Relaxed structures: Fm-3m PbS(100) on Fm-3m MgO(100)

1 cell of PbS(100) on 2 of MgO(100), with [01-1] along [001]; the film is strained by −0.4% and −0.4% in the plane and +0.4% along its normal. The learned potential PET-MAD placed the film on the substrate, for up to three pairs of terminations. DFT then relaxed up to 6 Å on each side of the interface, with the rest of the substrate held and the rest of the film rigid, and the same atoms of each slab alone.

The strained slab of Fm-3m PbS(100) alone (8 Pb and 8 S atoms), relaxed in r2SCAN+rVV10:
16
Lattice="2.9591 2.9591 0 -2.9591 2.9591 0 0 0 34.56" pbc="T T F"
Pb -0.187 2.832 6.868
S 2.781 2.832 6.919
S -0.179 2.833 9.649
Pb 2.778 2.838 9.695
Pb -0.185 2.839 12.806
S 2.774 2.839 12.806
S -0.185 2.839 15.789
Pb 2.774 2.839 15.789
Pb -0.185 2.839 18.771
S 2.774 2.839 18.771
S -0.185 2.839 21.754
Pb 2.774 2.839 21.754
Pb -0.18 2.836 24.863
S 2.781 2.832 24.906
S -0.18 2.831 27.637
Pb 2.772 2.834 27.692
